Relaxed structures: I4/mmm Bi2O2Te(103) on Ia-3 Mg3P2(110)

3 cells of Bi2O2Te(103) on 1 of Mg3P2(110), with [3-3-1] along [1-1-1]; the film is strained by +0.2% and −2.9% in the plane and +1.5% along its normal. The learned potential PET-MAD placed the film on the substrate, for up to three pairs of terminations. DFT then relaxed up to 6 Å on each side of the interface, with the rest of the substrate held and the rest of the film rigid, and the same atoms of each slab alone.

The interface (48 Bi, 60 Mg, 48 O, 40 P and 24 Te atoms), relaxed in r2SCAN+rVV10:
220
Lattice="10.365 0 0 -3.455 9.7722 0 0 0 57.6" pbc="T T F"
P 4.991 0.206 7.21
P 1.788 2.481 7.437
Mg 4.308 2.537 7.351
Mg 0.942 4.81 7.362
P 5.168 7.393 7.366
P -1.514 4.699 7.589
Mg 7.427 6.688 7.623
Mg 2.829 7.98 7.65
Mg 2.648 0.105 7.943
Mg -0.648 2.337 7.896
P 1.909 6.114 9.263
Mg 5.895 8.783 9.33
Mg 5.914 1.007 9.398
Mg 4.548 5.986 9.366
P -1.925 8.296 9.496
P 5.062 3.515 9.571
Mg 7.559 3.778 9.631
Mg 2.455 3.569 9.706
Mg -0.598 6.092 9.67
P 8.465 1.343 9.767
Mg 2.422 7.316 11.448
Mg -0.837 9.653 11.393
P 5.008 7.455 11.478
Mg -0.607 2.58 11.634
P 5.178 0.009 11.674
P -1.721 4.902 11.67
Mg 7.49 7.204 11.721
P 1.894 2.333 11.845
Mg 7.739 0.096 11.933
Mg 4.51 2.474 11.878
Mg 7.515 3.682 13.634
Mg 4.51 6.284 13.636
P -1.564 8.435 13.573
Mg -0.605 5.996 13.689
P 8.801 1.452 13.773
P 1.891 6.338 13.773
Mg 0.966 0.983 13.912
Mg 2.4 3.871 13.857
Mg 0.966 8.79 13.91
P 5.019 3.78 13.973
Mg 7.876 -0.001 15.613
P 8.474 5.002 15.689
Mg -2.626 7.52 15.668
Mg 4.284 2.156 15.834
P 1.727 2.443 15.889
Mg -0.829 2.73 15.943
P 5.182 7.329 15.889
Mg 2.626 7.139 16.11
P 1.891 9.657 16.089
Mg 5.944 4.887 16.165
P 8.801 1.106 17.805
Mg 1.055 1.015 17.921
Mg 2.489 3.903 17.866
Mg -0.966 5.869 17.868
P 5.019 3.434 18.005
P -1.891 8.32 18.005
Mg 6.305 1.204 18.143
Mg 5.855 8.374 18.142
Mg 0.605 8.662 18.089
P 1.564 6.223 18.204
Mg 6.081 4.79 19.845
Mg 9.31 2.413 19.899
P 1.564 2.558 19.921
P 5.182 0 20.12
P -1.728 4.886 20.12
Mg 2.85 7.458 20.066
Mg 4.06 2.314 20.175
P 5.346 7.214 20.32
Mg -2.4 7.36 20.341
Mg 0.829 4.982 20.396
Mg 1.018 1.327 22.009
P 5.387 3.558 22.02
Mg 6.338 1.106 22.113
Mg 0.62 8.528 22.077
P 8.808 1.455 22.219
P 1.907 6.327 22.242
Mg 7.902 3.929 22.431
Mg 4.436 5.861 22.421
P -1.897 8.619 22.416
Mg 5.83 8.738 22.384
Mg 4.289 2.609 24.041
P 5.07 0.094 24.069
P 1.732 2.493 24.143
Mg 0.941 4.915 24.097
Mg 7.725 7.039 24.315
Mg 2.563 0.122 24.43
Mg -0.776 2.231 24.545
P 5.189 7.297 24.477
Mg 2.62 7.574 24.471
P -1.578 4.782 24.723
P -1.72 8.556 26.24
Mg 5.914 0.901 26.287
P 1.899 5.876 26.3
Mg 2.353 3.304 26.434
P 4.957 3.311 26.39
Mg 4.44 5.753 26.402
Mg 6.139 8.799 26.436
P 8.428 1.211 26.481
Mg 7.485 3.562 26.581
Mg -0.499 6.404 26.591
O 2.108 2.534 28.213
O 4.548 6.133 28.301
O 6.393 8.721 28.435
Bi -1.73 9.513 28.696
Te 4.922 0.202 28.855
Bi 4.135 3.078 29.105
Bi 8.347 0.61 29.195
Bi 2.578 6.825 29.2
Bi 0.408 3.555 29.289
Te 7.367 3.638 29.399
Te -0.798 6.76 29.395
Bi 6.097 6.842 29.643
O -0.14 1.525 29.993
O 2.229 4.787 30.01
O 4.36 8.021 30.199
O 0.019 3.898 31.473
O 2.211 7.153 31.558
O 8.015 0.663 31.669
Te 2.917 1.85 32.046
Bi 6.239 1.964 32.243
Bi 8.526 5.166 32.218
Bi 0.4 8.421 32.213
Bi -0.406 1.669 32.299
Bi 1.911 5 32.297
Te 5.186 5.113 32.276
Te -2.891 8.382 32.261
Bi 4.088 8.29 32.394
O 8.106 3.06 33.032
O 0.013 6.298 33.034
O 2.272 9.58 33.003
O 5.872 2.162 34.463
O 8.176 5.419 34.463
O 0.114 8.677 34.463
Bi 1.728 0.181 35.121
Bi 4.032 3.438 35.121
Bi 6.335 6.696 35.121
Te 8.775 0.105 35.199
Te 0.713 3.363 35.199
Te 3.017 6.62 35.199
Bi 5.459 0.032 35.297
Bi 7.762 3.289 35.297
Bi -0.3 6.547 35.297
O 3.617 1.31 35.946
O 5.92 4.567 35.946
O -2.141 7.824 35.946
O 1.407 0.433 37.404
O 3.71 3.691 37.404
O 6.014 6.948 37.404
Te 6.613 1.634 38.14
Bi -0.434 1.71 38.062
Te -1.449 4.891 38.14
Bi 1.87 4.967 38.062
Te 0.855 8.149 38.14
Bi 4.173 8.224 38.062
Bi 3.297 1.56 38.238
Bi 5.6 4.818 38.238
Bi -2.462 8.075 38.238
O 1.455 2.838 38.888
O 3.758 6.096 38.888
O 6.062 9.353 38.888
O 9.61 1.962 40.346
O 1.548 5.219 40.346
O 3.852 8.477 40.346
Bi 7.769 3.238 41.004
Bi -0.292 6.496 41.004
Bi 2.011 9.753 41.004
Te 4.451 3.163 41.082
Te 6.755 6.42 41.082
Te -1.307 9.678 41.082
Bi 1.135 3.089 41.18
Bi 3.438 6.347 41.18
Bi 5.742 9.604 41.18
O 7.355 1.109 41.829
O -0.707 4.367 41.829
O 1.596 7.624 41.829
O 5.145 0.233 43.287
O 7.448 3.491 43.287
O -0.613 6.748 43.287
Bi 3.304 1.51 43.946
Bi 5.608 4.767 43.946
Bi -2.454 8.024 43.946
Te -0.014 1.434 44.023
Te 2.289 4.691 44.023
Te 4.593 7.949 44.023
Bi 7.035 1.36 44.121
Bi -1.027 4.618 44.121
Bi 1.276 7.875 44.121
O 5.193 2.638 44.771
O 7.496 5.896 44.771
O -0.565 9.153 44.771
O 2.938 1.787 46.203
O 5.241 5.044 46.203
O -2.821 8.302 46.203
Bi 1.152 3.046 46.766
Bi 3.455 6.304 46.766
Bi 5.758 9.561 46.766
Te 8.158 2.978 46.957
Te 0.096 6.235 46.957
Te 2.4 9.492 46.957
Bi 4.829 2.878 47.153
Bi 7.132 6.136 47.153
Bi -0.929 9.393 47.153
O 0.666 0.948 47.661
O 2.97 4.205 47.661
O 5.273 7.462 47.661
O 8.899 0.018 49.077
O 0.837 3.275 49.077
O 3.141 6.532 49.077
Bi 7.142 1.268 49.656
Bi -0.919 4.526 49.656
Bi 1.384 7.783 49.656
Te 3.664 1.281 49.797
Te 5.967 4.538 49.797
Te -2.095 7.796 49.797
Bi 0.4 1.138 49.878
Bi 2.703 4.396 49.878
Bi 5.006 7.653 49.878
O 8.978 2.404 50.416
O 0.917 5.662 50.416
O 3.22 8.919 50.416

The strained slab of I4/mmm Bi2O2Te(103) alone (48 Bi, 48 O and 24 Te atoms), relaxed in r2SCAN+rVV10:
120
Lattice="10.365 0 0 -3.455 9.7722 0 0 0 35.84" pbc="T T F"
O 2.03 2.378 7.066
O 4.333 5.635 7.067
O 6.637 8.893 7.067
Bi 8.299 0.376 7.661
Te 7.383 3.507 7.75
Bi 0.237 3.634 7.661
Bi 2.54 6.891 7.661
Te 5.08 0.25 7.75
Te -0.678 6.765 7.75
Bi 1.476 0.107 7.867
Bi 3.778 3.364 7.867
Bi 6.082 6.62 7.866
O -0.171 1.508 8.479
O 2.132 4.765 8.479
O 4.436 8.022 8.479
O 8.055 0.601 9.868
O -0.007 3.858 9.868
O 2.296 7.115 9.868
Bi 6.213 1.923 10.403
Bi 8.516 5.18 10.403
Bi 0.455 8.438 10.403
Te 2.914 1.89 10.554
Te 5.217 5.148 10.553
Te -2.844 8.405 10.553
Bi -0.486 1.75 10.762
Bi 1.816 5.008 10.762
Bi 4.12 8.265 10.762
O 8.103 3.022 11.347
O 0.04 6.279 11.347
O 2.344 9.537 11.347
O 5.854 2.168 12.775
O 8.157 5.425 12.775
O 0.095 8.683 12.775
Bi 1.71 0.187 13.433
Bi 4.013 3.444 13.433
Bi 6.316 6.702 13.433
Te 8.757 0.111 13.511
Te 0.695 3.369 13.511
Te 2.998 6.626 13.511
Bi 5.44 0.038 13.609
Bi 7.743 3.295 13.609
Bi -0.318 6.553 13.609
O 3.599 1.316 14.258
O 5.902 4.573 14.258
O -2.16 7.83 14.258
O 1.389 0.439 15.716
O 3.692 3.697 15.716
O 5.995 6.954 15.716
Bi -0.452 1.716 16.374
Bi 1.851 4.973 16.374
Bi 4.155 8.23 16.374
Te 6.595 1.64 16.452
Te -1.467 4.898 16.452
Te 0.836 8.155 16.452
Bi 3.278 1.566 16.55
Bi 5.582 4.824 16.55
Bi -2.48 8.081 16.55
O 1.437 2.844 17.2
O 3.74 6.102 17.2
O 6.043 9.359 17.2
O 9.592 1.968 18.658
O 1.53 5.225 18.658
O 3.833 8.483 18.658
Bi 7.751 3.244 19.316
Bi -0.311 6.502 19.316
Bi 1.993 9.759 19.316
Te 4.433 3.169 19.394
Te 6.736 6.426 19.394
Te -1.325 9.684 19.394
Bi 1.116 3.095 19.492
Bi 3.42 6.353 19.492
Bi 5.723 9.61 19.492
O 7.336 1.115 20.141
O -0.725 4.373 20.141
O 1.578 7.63 20.141
O 5.127 0.239 21.599
O 7.43 3.497 21.599
O -0.632 6.754 21.599
Te -0.032 1.44 22.335
Bi 3.286 1.516 22.258
Te 2.271 4.697 22.335
Bi 5.589 4.773 22.258
Bi -2.473 8.03 22.258
Te 4.574 7.955 22.335
Bi 7.016 1.366 22.433
Bi -1.046 4.624 22.433
Bi 1.258 7.881 22.433
O 5.175 2.644 23.083
O 7.478 5.902 23.083
O -0.584 9.159 23.083
O 2.919 1.793 24.515
O 5.223 5.05 24.515
O -2.839 8.308 24.515
Bi 1.133 3.052 25.078
Bi 3.437 6.31 25.078
Bi 5.74 9.567 25.078
Te 8.14 2.984 25.269
Te 0.078 6.241 25.269
Te 2.381 9.498 25.269
Bi 4.811 2.884 25.465
Bi 7.114 6.142 25.465
Bi -0.948 9.399 25.465
O 0.648 0.954 25.973
O 2.951 4.211 25.973
O 5.255 7.468 25.973
O 8.88 0.024 27.389
O 0.819 3.281 27.389
O 3.122 6.538 27.389
Bi 7.124 1.274 27.968
Bi -0.938 4.532 27.968
Bi 1.365 7.789 27.968
Te 3.645 1.287 28.109
Te 5.949 4.544 28.109
Te -2.113 7.802 28.109
Bi 0.381 1.144 28.19
Bi 2.685 4.402 28.19
Bi 4.988 7.659 28.19
O 8.96 2.41 28.728
O 0.898 5.668 28.728
O 3.201 8.925 28.728

The interface (48 Bi, 60 Mg, 48 O, 40 P and 24 Te atoms), relaxed in r2SCAN+rVV10:
220
Lattice="10.365 0 0 -3.455 9.7722 0 0 0 57.6" pbc="T T F"
P 1.97 6.042 7.18
P 4.918 3.377 7.445
P -1.824 8.316 7.368
Mg 5.913 1.076 7.469
P 8.389 1.398 7.601
Mg 4.399 5.837 7.565
Mg 6.279 9.114 7.564
Mg -0.38 6.368 7.711
Mg 2.368 3.721 7.831
Mg 7.32 3.669 7.928
Mg -0.865 9.647 9.205
Mg 2.407 7.288 9.313
P 5.074 7.511 9.32
Mg -0.622 2.533 9.489
P -1.613 4.895 9.534
Mg 7.602 7.211 9.513
P 1.683 9.751 9.58
Mg 7.687 0.139 9.824
P 1.855 2.284 9.787
Mg 4.47 2.453 9.826
Mg 7.545 3.701 11.546
Mg 4.535 6.312 11.518
P -1.575 8.423 11.494
Mg -0.594 6.023 11.631
P 8.79 1.45 11.685
P 1.907 6.345 11.685
Mg 0.948 0.952 11.84
Mg 2.387 3.877 11.772
Mg 0.928 8.777 11.831
P 5.031 3.797 11.874
Mg 7.876 -0.001 13.515
P 8.474 5.002 13.591
Mg -2.626 7.52 13.569
Mg 4.284 2.156 13.736
P 1.727 2.443 13.79
Mg -0.829 2.73 13.845
P 5.182 7.329 13.79
Mg 2.626 7.139 14.011
P 1.891 9.657 13.99
Mg 5.944 4.887 14.066
P 8.801 1.106 15.706
Mg 1.055 1.015 15.822
Mg 2.489 3.903 15.767
Mg -0.966 5.869 15.769
P 5.019 3.434 15.906
P -1.891 8.32 15.906
Mg 6.305 1.204 16.045
Mg 5.855 8.374 16.043
Mg 0.605 8.662 15.99
P 1.564 6.223 16.106
Mg 6.081 4.79 17.746
Mg 9.31 2.413 17.801
P 1.564 2.558 17.822
P 5.182 0 18.022
P -1.728 4.886 18.022
Mg 2.85 7.458 17.967
Mg 4.06 2.314 18.076
P 5.346 7.214 18.222
Mg -2.4 7.36 18.243
Mg 0.829 4.982 18.297
P 5.346 3.549 19.938
Mg 1.055 1.398 20.001
Mg 0.605 8.568 19.999
Mg 6.305 1.11 20.053
P 8.801 1.452 20.137
P 1.891 6.338 20.137
Mg 5.855 8.757 20.222
Mg 7.876 3.904 20.275
Mg 4.421 5.869 20.276
P -1.891 8.666 20.337
Mg 0.9 4.895 21.933
P 4.985 0.117 22.027
Mg 4.26 2.598 21.969
P 1.705 2.435 22.214
Mg 7.731 7.043 22.231
P 5.191 7.369 22.255
Mg 2.636 7.661 22.264
Mg 9.52 2.235 22.517
P -1.596 4.759 22.47
Mg -0.996 9.764 22.615
P 1.868 6.055 24.046
Mg 5.95 0.966 24.183
P 5.082 3.451 24.224
Mg 4.466 5.876 24.19
Mg 2.45 3.626 24.318
Mg 5.941 8.764 24.29
Mg 7.556 3.786 24.549
Mg -0.593 6.114 24.504
P -1.929 8.318 24.548
P 8.48 1.306 24.678
P 4.868 7.253 26.246
P 1.915 2.405 26.338
Mg 2.227 7.15 26.265
P 1.652 9.715 26.373
Mg -0.864 9.758 26.392
Mg 4.471 2.485 26.477
Mg -0.545 2.588 26.473
P -1.547 4.895 26.468
Mg 7.331 6.87 26.572
Mg 4.153 9.642 26.626
O 2.078 6.376 28.065
O -0.626 2.414 28.433
O 4.321 9.463 28.559
Bi 1.886 3.343 28.807
Te 4.902 3.904 28.87
Bi 4.08 7.027 28.932
Bi 8.351 4.124 29.137
Bi 0.349 7.129 29.272
Te 2.516 0.512 29.364
Bi 5.856 0.677 29.399
Te 7.296 7.174 29.378
Bi 9.482 0.635 29.736
O -0.192 5.082 29.99
O 2.101 8.339 30.096
O 7.721 1.827 30.231
O -0.099 7.446 31.514
O 7.911 4.234 31.633
O 5.57 0.935 31.655
Te 2.799 5.386 32.126
Bi 6.118 5.551 32.237
Bi -1.934 8.718 32.242
Te 0.441 2.151 32.262
Bi 3.76 2.217 32.263
Bi -0.512 5.25 32.289
Te 5.07 8.647 32.313
Bi 7.473 2.139 32.436
Bi 1.793 8.501 32.376
O 5.625 3.372 33.025
O 3.354 0.081 33.064
O 7.994 6.614 33.053
O 3.466 2.469 34.486
O 5.77 5.726 34.486
O -2.292 8.984 34.486
Bi 9.711 0.522 35.144
Bi 1.649 3.779 35.144
Bi 3.953 7.037 35.144
Te 6.373 0.418 35.222
Te 8.676 3.675 35.222
Te 0.614 6.933 35.222
Bi 3.034 0.312 35.32
Bi 5.337 3.569 35.32
Bi 7.64 6.827 35.32
O 1.215 1.622 35.97
O 3.518 4.88 35.97
O 5.822 8.137 35.97
O 9.366 0.74 37.428
O 1.304 3.998 37.428
O 3.608 7.255 37.428
Bi 7.549 2.05 38.086
Bi -0.513 5.308 38.086
Bi 1.791 8.565 38.086
Te 4.211 1.947 38.164
Te 6.514 5.204 38.164
Te -1.547 8.461 38.164
Bi 0.872 1.841 38.262
Bi 3.175 5.098 38.262
Bi 5.478 8.355 38.262
O -0.947 3.151 38.911
O 1.356 6.408 38.911
O 3.66 9.666 38.911
O 7.204 2.269 40.369
O -0.858 5.527 40.369
O 1.446 8.784 40.369
Bi 3.084 0.322 41.028
Bi 5.387 3.579 41.028
Bi 7.691 6.837 41.028
Te 10.111 0.218 41.105
Te 2.049 3.475 41.105
Te 4.352 6.733 41.105
Bi 6.771 0.112 41.203
Bi 9.075 3.369 41.203
Bi 1.013 6.627 41.203
O 4.953 1.422 41.853
O 7.256 4.679 41.853
O -0.806 7.937 41.853
O 2.739 0.54 43.311
O 5.042 3.798 43.311
O 7.346 7.055 43.311
Te 7.949 1.747 44.047
Bi 0.922 1.85 43.969
Te -0.113 5.004 44.047
Bi 3.225 5.108 43.969
Te 2.19 8.261 44.047
Bi 5.529 8.365 43.969
Bi 4.609 1.641 44.145
Bi 6.913 4.898 44.145
Bi -1.149 8.155 44.145
O 2.791 2.951 44.795
O 5.094 6.208 44.795
O -2.968 9.466 44.795
O 0.538 2.104 46.227
O 2.842 5.361 46.227
O 5.145 8.618 46.227
Bi 6.817 0.11 46.789
Bi 9.121 3.368 46.789
Bi 1.059 6.625 46.789
Te 3.459 0.042 46.981
Te 5.762 3.3 46.981
Te -2.299 6.557 46.981
Bi 2.443 3.214 47.176
Bi 4.747 6.471 47.176
Bi -3.315 9.729 47.176
O 8.634 1.267 47.685
O 0.573 4.525 47.685
O 2.876 7.782 47.685
O 6.497 0.33 49.1
O 8.8 3.588 49.1
O 0.739 6.845 49.1
Bi 4.732 1.57 49.68
Bi 7.036 4.827 49.68
Bi -1.026 8.085 49.68
Te 1.257 1.588 49.821
Te 3.561 4.845 49.821
Te 5.864 8.102 49.821
Bi 8.366 1.455 49.902
Bi 0.304 4.713 49.902
Bi 2.607 7.97 49.902
O 6.577 2.717 50.44
O -1.485 5.975 50.44
O 0.818 9.232 50.44
